Relaxed structures: R-3m Sb(0001) on Pnma GeS(100)

2 cells of Sb(0001) on 2 of GeS(100), with [1-210] along [001]; the film is strained by +1.8% and −3.9% in the plane and +1.6% along its normal. The learned potential PET-MAD placed the film on the substrate, for up to three pairs of terminations. DFT then relaxed up to 6 Å on each side of the interface, with the rest of the substrate held and the rest of the film rigid, and the same atoms of each slab alone.

The strained slab of R-3m Sb(0001) alone (Sb16), relaxed in r2SCAN+rVV10:
16
Lattice="0 4.4093 0 -7.2042 0 0 0 0 26.88" pbc="T T F"
Sb -7.049 1.088 6.868
Sb -3.447 3.293 6.868
Sb -4.605 1.088 8.409
Sb -1.003 3.293 8.409
Sb -2.125 1.087 10.76
Sb -5.727 3.291 10.76
Sb -6.874 1.087 12.29
Sb -3.272 3.292 12.29
Sb -4.505 1.086 14.588
Sb -0.903 3.291 14.588
Sb -2.051 1.087 16.1
Sb -5.653 3.292 16.1
Sb -6.772 1.086 18.468
Sb -3.17 3.291 18.468
Sb -4.329 1.085 19.99
Sb -0.727 3.29 19.99
